Relaxed structures: amorphous Hf70Al24Sr6 oxide

A learned potential made each cell by melting and quenching, and DFT then relaxed it at 0 K.

A cell of the glass, with its volume free (Al8Hf25O64Sr2), relaxed in r2SCAN+rVV10:
99
Lattice="10.5776 0 0 0 10.5776 0 0 0 10.5776" pbc="T T T"
Hf 7.113 7.224 0.02
O 4.576 2.551 0.302
Al 9.811 5.179 0.361
O 8.985 8.001 0.611
Al 1.038 9.99 0.701
O 2.782 5.75 0.917
O 5.475 7.836 1.228
Hf 8.648 10.221 1.317
O 4.57 10.386 1.331
Hf 3.058 1.821 1.413
Al 8.102 2.664 1.49
O 9.34 3.969 1.565
Sr 4.939 4.663 1.593
O 6.994 1.092 1.74
O 1.768 3.267 1.666
O 0.183 5.995 1.767
O 1.847 0.323 2.007
O 7.774 6.325 2.016
O 2.863 8.435 2.023
O 9.366 1.435 2.123
O 0.072 9.258 2.062
Hf 9.548 7.535 2.54
Hf 2.307 6.545 2.646
O 6.965 3.414 2.721
Hf 4.782 8.848 2.849
O 4.251 2.393 2.928
Hf 0.477 3.994 2.935
O 8.164 9.1 2.943
O 4.113 6.243 3.418
Hf 5.974 1.748 3.591
Hf 7.929 5.046 3.561
O 0.81 7.666 3.712
Hf 1.622 9.614 3.694
O 0.875 2.416 4.107
O 1.63 5.169 4.14
O 5.399 10.412 4.061
Hf 9.503 1.654 4.21
O 9.301 3.67 4.15
O 6.125 7.963 4.219
O 9.31 6.403 4.319
O 7.756 0.739 4.473
O 3.496 8.677 4.51
O 0.032 10.566 4.56
O 2.678 0.453 4.797
O 6.565 5.314 4.867
Hf 7.376 9.397 4.895
Hf 5.048 6.547 5.277
Al 10.564 7.428 5.302
O 6.01 2.383 5.479
O 3.076 3.21 5.641
O 9.062 8.516 5.682
Hf 1.675 1.873 5.863
O 1.11 8.778 5.882
Hf 4.086 10.082 5.912
O 9.748 1.678 6.269
Hf 2.211 5.011 6.284
O 4.37 4.924 6.403
O 5.997 9.585 6.499
O 0.56 6.366 6.627
O 3.196 6.88 6.588
Hf 10.259 10.15 6.639
Hf 4.79 2.967 6.83
O 0.993 3.5 7.055
Sr 8.413 6.146 7.128
O 6.016 6.782 7.067
O 3.725 1.243 7.178
O 8.41 10.418 7.433
O 3.115 9.389 7.532
O 1.244 0.743 7.567
O 7.91 3.876 7.85
Hf 1.768 7.874 7.775
Hf 8.434 1.975 7.852
O 0.039 8.894 8.105
Hf 4.66 5.983 8.329
Hf 6.774 9.622 8.416
O 5.416 3.976 8.451
O 2.645 4.956 8.465
Al 2.831 0.31 8.634
O 6.651 1.207 8.559
O 8.16 8.05 8.851
Hf 1.003 2.911 8.976
O 9.809 2.148 9.205
O 3.196 7.2 9.34
O 5.625 8.046 9.268
O 4.652 10.452 9.336
Al 7.016 4.271 9.391
O 0.624 7.116 9.625
Al 9.836 8.393 9.599
O 2.322 1.666 9.828
O 8.384 5.531 9.947
Al 1.923 5.866 9.931
O 0.605 4.556 10.029
O 2.233 9.645 10.011
O 5.917 5.616 10.076
Hf 4.105 8.806 10.445
O 10.088 10.098 10.377
Hf 5.89 1.156 10.526
O 7.272 2.902 10.511
O 7.2 9.94 10.468

A cell of the glass, with its volume free (Al8Hf24O62Sr2), relaxed in r2SCAN+rVV10:
96
Lattice="10.4864 0 0 0 10.4864 0 0 0 10.4864" pbc="T T T"
O 0.69 0.159 0.052
Hf 3.574 1.518 0.09
O 6.37 5.529 0.127
O 7.465 2.804 0.37
Hf 0.045 6.877 0.47
O 5.71 8.534 0.656
O 2.363 2.91 0.772
Al 5.115 6.732 1
Hf 5.787 3.798 1.091
O 4.247 5.111 1.37
O 0.974 5.257 1.394
O 9.086 5.78 1.437
O 9.446 8.333 1.37
Hf 6.059 10.349 1.487
O 5.014 1.684 1.628
O 1.502 7.922 1.685
O 7.881 0.644 1.758
Hf 1.139 9.917 1.804
O 2.77 0.513 1.925
Al 8.162 2.425 2.005
O 9.792 3.079 2.124
Hf 2.623 4.341 2.217
O 4.026 7.487 2.333
O 6.426 6.611 2.429
Al 10.135 4.783 2.575
O 6.888 3.537 2.762
Hf 8.412 7.101 2.832
O 7.219 9.01 2.806
O 10.303 0.358 2.895
Al 2.475 7.46 3.118
O 4.921 9.987 3.176
O 3.703 3.221 3.388
Hf 5.544 8.065 3.525
Hf 3.842 1.267 3.614
O 1.006 3.903 3.701
O 8.397 1.915 3.832
Hf 8.412 10.331 3.767
O 9.457 5.749 3.9
O 2.421 5.874 3.852
Hf 0.058 2.107 3.952
O 9.43 8.544 4.038
O 2.002 8.79 4.239
O 1.891 1.303 4.389
Al 6.868 3.023 4.491
O 5.674 1.74 4.641
O 6.818 7.301 5.008
O 4.324 7.481 5.093
O 9.816 0.348 5.438
O 6.192 4.587 5.412
O 7.09 10.105 5.422
Hf 1.91 4.697 5.486
Hf 0.234 8.929 5.478
O 3.834 0.345 5.639
Al 5.306 6.103 5.822
O 0.411 2.735 5.932
O 7.993 2.933 5.955
Al 5.638 0.605 6.077
O 3.104 3.161 6.149
Hf 3.304 8.889 6.092
O 1.33 7.448 6.436
Hf 1.987 1.521 6.487
O 3.73 5.484 6.641
Al 7.457 4.39 6.705
Hf 7.173 8.429 6.664
O 1.641 9.974 6.708
O 9.243 8.304 6.793
Hf 9.299 1.713 7.061
O 0.835 5.043 7.085
O 5.33 9.472 7.104
O 8.434 5.73 7.226
O 5.938 6.762 7.324
O 5.629 1.818 7.386
Hf 10.26 6.688 7.725
Hf 4.33 3.413 7.813
O 8.006 0.563 8.068
O 0.523 1.177 8.054
O 6.382 4.209 8.139
O 3.184 8.423 8.053
O 2.999 1.763 8.418
O 8.792 3.016 8.486
Hf 2.964 6.301 8.454
O 7.038 8.254 8.806
Hf 7.173 6.168 8.927
Hf 1.58 9.954 8.85
Hf 6.949 2.103 8.99
O 3.157 4.447 9.012
O 0.322 8.482 9.058
Hf 4.999 8.953 9.2
O 1.167 6.185 9.309
Sr 0.735 3.556 9.527
O 9.086 6.582 9.46
O 5.032 2.835 9.833
O 4.318 7.02 9.791
O 5.983 0.295 9.927
Sr 8.744 9.625 9.944
O 3.345 10.041 9.949

A cell of the glass, with its volume free (Al8Hf24O62Sr2), relaxed in r2SCAN+rVV10:
96
Lattice="10.5672 0 0 0 10.5672 0 0 0 10.5672" pbc="T T T"
Hf 5.606 2.364 0.323
Hf 10.447 9.171 0.321
O 2.484 4.427 0.397
O 10.108 4.517 0.467
O 4.524 5.887 0.584
O 6.602 0.701 0.741
O 7.468 5.702 0.697
O 3.855 1.48 0.752
O 6.113 8.135 0.875
O 7.56 3.228 1.028
Sr 3.409 8.162 1.005
O 0.917 2.25 1.249
O 8.615 8.641 1.216
Hf 10.396 6.166 1.591
Hf 2.236 0.844 1.682
Sr 9.091 1.614 1.862
O 5.272 3.726 1.85
O 0.775 7.912 1.898
O 0.12 10.435 2.004
Hf 3.555 4.768 2.071
Al 7.419 7.505 2.138
Hf 7.196 4.585 2.609
O 8.78 6.293 2.679
O 3.171 6.507 2.815
O 2.612 9.691 2.8
O 0.834 5.074 2.948
O 6.292 6.339 3.16
O 7.05 8.704 3.405
O 2.775 1.566 3.538
Hf 0.583 9.162 3.494
O 8.831 3.635 3.621
O 8.056 0.971 3.962
Al 10.387 4.331 4.185
O 6.307 3.665 4.289
O 3.432 4.208 4.261
Al 7.965 9.863 4.344
Al 2.461 2.783 4.719
O 4.046 8.356 4.659
O 9.533 9.161 4.674
Hf 3.225 10.286 4.712
Hf 2.857 6.658 4.809
Hf 5.966 7.672 4.879
O 1.333 7.936 4.936
O 0.775 3.094 5.013
O 1.203 10.487 5.017
O 4.858 0.663 5.173
Hf 7.768 2.484 5.248
Al 4.984 4.329 5.244
O 4.799 6.057 5.432
O 10.047 5.28 5.587
O 6.933 9.531 5.717
O 7.438 6.981 6.085
O 2.672 2.377 6.427
Hf 0.314 9.369 6.531
O 9.361 2.254 6.605
O 7.396 4.082 6.6
O 6.927 1.451 6.742
O 4.84 3.591 6.836
Hf 8.66 5.612 6.835
O 2.354 6.489 6.804
O 3.306 9.799 6.801
Hf 5.407 10.519 6.954
Hf 0.737 2.585 7.136
O 5.472 8.379 7.11
O 9.11 10.107 7.183
O 9.729 7.579 7.258
Hf 7.794 8.573 7.364
O 0.844 0.556 7.567
Al 3.675 2.684 7.931
Hf 3.613 7.774 7.877
Al 6.188 3.823 7.963
O 1.446 8.629 8.101
Hf 8.45 1.187 8.211
O 4.376 1.099 8.313
O 1.285 4.34 8.257
Hf 0.746 6.507 8.38
O 6.918 10.261 8.529
O 9.555 5.317 8.583
O 4.728 6.235 8.614
Hf 2.556 10.563 8.698
O 7.016 5.171 8.784
O 2.158 2.122 8.941
O 7.036 2.649 9.113
O 9.759 2.58 9.229
O 7.484 7.882 9.211
O 4.552 3.661 9.296
O 3.904 9.11 9.34
O 2.462 6.624 9.466
Al 3.607 5.265 9.713
Hf 8.404 4.19 9.934
Hf 6.164 6.591 10.02
O 9.117 10.47 9.971
Hf 0.975 3.315 10.163
O 10.525 7.247 10.198
Hf 7.255 9.595 10.495
O 1.708 10.144 10.551

A cell of the glass, with its volume free (Al10Hf25O67Sr2), relaxed in r2SCAN+rVV10:
104
Lattice="10.8444 0 0 0 10.8444 0 0 0 10.8444" pbc="T T T"
O 7.945 3.83 0.02
O 8.412 1.164 0.11
O 4.281 4.995 0.14
Hf 9.681 2.664 0.312
O 0.513 4.383 0.51
O 10.535 8.04 0.462
O 1.196 10.167 0.631
Hf 6.118 4.273 0.669
Hf 1.721 8.086 0.701
O 4.003 0.082 0.844
Hf 2.478 4.925 0.961
O 2.604 2.757 1.069
Al 3.9 1.701 1.536
O 5.353 2.641 1.583
Hf 8.886 8.12 1.57
O 10.521 1.49 2.001
O 9.447 3.749 2.039
O 1.359 6.403 1.974
Al 0.261 10.707 2.02
Al 10.731 5.146 2.096
O 9.384 6.291 2.202
O 2.973 8.615 2.354
Al 4.094 10.053 2.484
O 9.788 9.57 2.616
O 5.844 10.283 2.648
O 6.319 4.975 2.683
O 3.201 4.638 2.778
O 7.388 7.81 3.006
O 3.508 0.93 3.116
Al 4.739 5.018 3.495
Hf 9.928 2.614 3.629
O 0.514 4.31 3.572
O 1.094 10.359 3.574
Hf 7.971 5.851 3.684
Sr 5.992 1.916 3.847
O 8.417 1.276 3.976
O 4.572 6.631 4.094
Hf 6.423 9.223 4.176
Al 2.234 0.636 4.289
Hf 2.935 7.726 4.341
O 8.641 4.105 4.401
O 4.217 9.377 4.395
O 1.047 1.958 4.491
Hf 2.247 3.957 4.634
Hf 10.325 9.325 4.632
O 4.362 3.862 4.786
O 9.439 7.202 4.805
O 1.014 8.138 4.986
O 2.081 5.826 5.206
O 8.3 9.479 5.214
O 6.186 0.012 5.506
O 7.27 5.978 5.52
O 10.323 0.099 5.828
O 3.123 0.514 5.821
Hf 8.231 0.723 5.884
O 7.011 2.519 5.954
O 6.073 8.3 6.013
O 9.636 2.463 6.067
Hf 0.236 6.474 6.068
Al 8.54 3.912 6.191
Al 0.375 1.745 6.259
Sr 5.057 5.87 6.414
O 3.337 8.019 6.414
O 1.81 3.081 6.47
Hf 8.038 7.665 6.459
Hf 4.554 9.762 6.544
O 9.816 5.113 6.718
O 10.034 7.941 7.16
Hf 3.017 1.699 7.482
O 4.293 3.33 7.6
O 1.05 1.081 7.728
O 7.57 3.99 7.717
Hf 6.197 2.451 7.806
O 1.333 6.322 7.785
O 4.906 0.691 7.903
O 7.676 1 7.981
O 7.287 6.581 8.09
O 7.915 8.945 8.223
O 2.844 9.971 8.192
O 4.944 8.677 8.367
Hf 2.873 7.68 8.502
O 4.126 6.072 8.563
Al 4.143 4.417 9.181
Hf 0.589 5.103 9.232
Hf 9.881 8.275 9.2
O 1.046 8.6 9.242
O 9.928 3.747 9.288
Hf 8.202 5.039 9.271
O 9.953 10.321 9.251
Hf 6.52 7.885 9.437
Hf 1.076 10.693 9.353
O 2.358 3.876 9.466
O 9.788 6.277 9.517
O 2.921 1.203 9.574
O 5.704 3.51 9.576
Hf 7.98 10.72 9.595
Hf 4.264 10.323 9.746
O 6.184 9.982 10.129
O 0.425 1.638 10.284
O 1.948 6.396 10.304
Al 1.934 2.417 10.375
O 3.414 8.564 10.392
O 6.816 6.155 10.564
O 8.175 8.602 10.605

A cell of the glass, with its volume free (Al8Hf25O64Sr2), relaxed in r2SCAN+rVV10:
99
Lattice="10.6588 0 0 0 10.6588 0 0 0 10.6588" pbc="T T T"
O 1.768 10.099 0.119
O 5.208 3.269 0.21
O 9.101 5.798 0.293
Hf 6.295 10.002 0.443
O 9.724 0.109 0.521
Hf 7.314 6.716 0.483
O 4.44 9.095 0.696
Hf 0.225 9.039 0.779
O 5.165 1.022 1.012
Hf 9.015 3.698 0.99
O 3.632 6.535 1.165
O 7.877 2.028 1.429
O 0.728 7.143 1.373
O 8.933 8.059 1.431
Al 1.996 5.918 1.482
O 7.066 4.718 1.558
Sr 2.908 0.487 1.923
Al 9.832 6.475 1.853
Hf 6.034 2.656 1.992
O 10.358 4.775 2.111
O 6.484 7.267 2.321
O 7.393 10.027 2.313
Hf 9.197 0.688 2.413
O 10.195 2.397 2.443
Hf 4.303 8.078 2.542
O 2.503 8.821 2.726
O 0.06 9.931 2.766
O 2.332 2.547 2.944
O 4.7 3.877 2.939
Al 7.939 8.287 2.971
O 1.947 5.378 3.134
Hf 6.047 5.336 3.318
O 8.976 6.799 3.439
Hf 0.779 3.646 3.493
O 5.362 1.409 3.595
O 7.183 3.504 3.734
O 4.359 6.474 3.815
O 5.154 9.367 3.769
Hf 3.796 2.485 4.342
Hf 1.363 9.353 4.347
O 8.591 0.743 4.351
Hf 6.506 10.626 4.521
O 2.537 0.399 4.653
O 0.763 7.402 4.656
O 7.738 8.888 4.652
O 10.43 4.918 4.884
Hf 2.543 6.279 4.943
Al 9.876 6.597 4.92
O 6.961 5.681 5.063
O 2.445 4.053 5.175
O 0.452 2.277 5.435
O 2.934 8.278 5.423
O 5.12 3.718 5.532
Hf 7.173 3.582 5.689
O 0.257 10.323 5.756
O 7.05 1.574 6.06
Hf 9.401 1.084 6.214
O 3.599 1.986 6.317
O 4.265 6.151 6.419
O 9.239 7.2 6.44
Al 8.007 8.445 6.357
O 5.589 10.217 6.398
Hf 0.482 4.036 6.547
Al 6.034 6.132 6.472
Hf 1.885 0.885 6.593
O 9.071 3.372 6.655
Hf 4.39 8.606 6.726
O 1.737 5.669 6.839
O 6.4 7.791 6.802
Hf 3.625 4.034 6.911
O 8.363 10.01 7.196
O 6.591 4.765 7.423
O 2.882 10.008 7.588
O 1.92 2.982 7.713
Hf 6.512 0.682 7.907
O 0.17 0.946 7.931
O 8.461 1.639 8.153
O 10.534 4.394 8.449
O 5.473 2.349 8.492
Sr 0.147 6.859 8.49
Al 9.172 3.219 8.613
O 4.348 7.957 8.614
O 3.928 4.625 8.8
Hf 9.427 0.031 9.203
O 4.927 0.046 9.324
Hf 6.057 4.177 9.313
O 10.134 8.867 9.527
Hf 3.198 9.447 9.559
O 7.426 0.191 9.691
Hf 1.461 3.271 9.684
O 7.963 3.821 9.734
O 2.144 7.67 9.668
Hf 3.692 6.366 9.817
O 5.758 6.021 10.044
Al 4.586 1.753 10.06
O 2.832 1.939 10.182
O 10.232 2.732 10.234
O 6.947 8.37 10.244
O 1.95 4.965 10.616

A cell of the glass, with its volume free (Al8Hf24O63Sr3), relaxed in r2SCAN+rVV10:
98
Lattice="10.6282 0 0 0 10.6282 0 0 0 10.6282" pbc="T T T"
O 3.768 6.304 0.03
Hf 3.582 8.432 0.032
O 9.618 2.625 0.084
Hf 10.477 4.689 0.081
O 4.785 1.98 0.215
O 2.97 10.382 0.31
Al 7.952 2.996 0.475
O 10.566 9.565 0.613
O 8.423 4.678 0.78
O 10.072 6.631 0.801
O 1.906 8.048 0.999
O 0.959 1.274 1.171
Hf 3.329 4.814 1.308
Sr 7.058 9.678 1.411
Hf 8.113 6.547 1.471
O 4.854 8.528 1.561
O 5.266 4.319 1.689
O 1.127 4.517 1.727
O 7.232 2.096 1.832
O 3.096 2.736 1.913
Hf 1.463 9.962 1.959
Hf 5.111 2.285 2.194
O 6.283 6.652 2.54
Hf 1.224 2.702 2.874
O 8.574 7.924 2.896
O 8.58 0.009 2.986
Al 8.397 1.697 3.136
O 9.801 2.807 3.102
O 3.493 5.85 3.062
Sr 0.976 6.841 3.226
O 3.002 9.124 3.184
Al 6.069 4.996 3.251
O 0.354 9.118 3.338
Hf 4.575 7.735 3.457
O 1.759 0.862 3.564
O 7.957 5.179 3.569
O 4.793 0.951 3.699
O 5.762 3.35 3.84
Al 9.373 9.373 3.924
O 1.971 3.768 4.332
O 6.329 8.613 4.333
Hf 7.565 7.069 4.586
Hf 9.365 4.15 4.726
Hf 3.088 10.528 4.673
O 7.871 2.153 4.783
Al 3.099 5.053 4.819
O 5.681 5.938 4.795
O 0.012 5.555 5.047
O 2.767 6.742 5.205
O 9.167 8.126 5.3
O 4.168 8.813 5.318
Hf 5.638 2.173 5.447
O 9.717 10.609 5.426
O 10.233 2.77 5.904
O 4.177 4.093 5.851
Al 9.049 1.481 5.965
O 3.85 1.26 6.112
O 1.746 9.831 6.096
O 6.454 0.303 6.185
O 8.636 5.021 6.435
Hf 5.846 9.082 6.442
O 6.774 7.248 6.613
O 6.513 3.444 6.757
O 0.793 7.546 6.835
Hf 2.752 8.079 6.791
Hf 10.274 9.202 6.795
Sr 1.798 2.598 6.919
Hf 5.522 5.322 6.888
Hf 10.559 5.749 7.181
O 1.748 4.941 7.329
O 8.321 9.301 7.492
O 4.139 6.651 7.555
O 4.081 9.565 7.607
O 8.567 1.695 7.655
Al 4.171 0.639 7.751
Hf 8.061 3.801 8.079
Hf 7.39 0.206 8.44
O 5.7 1.252 8.362
O 7.023 5.551 8.457
O 9.596 7.188 8.522
O 4.615 4.291 8.585
Hf 7.609 7.509 8.588
O 3.448 1.899 8.673
O 9.872 4.406 8.69
O 6.236 9.067 8.652
O 0.021 9.698 8.736
Hf 2.96 5.512 8.889
O 2.362 7.971 8.97
O 1.048 1.596 9.179
Al 5.185 2.723 9.26
O 1.039 5.958 9.647
O 6.963 3.073 9.662
Hf 0.439 7.961 9.953
O 8.212 0.298 10.207
Hf 10.267 0.678 10.189
O 2.534 3.901 10.226
Hf 2.609 1.789 10.499
O 7.549 7.666 10.613
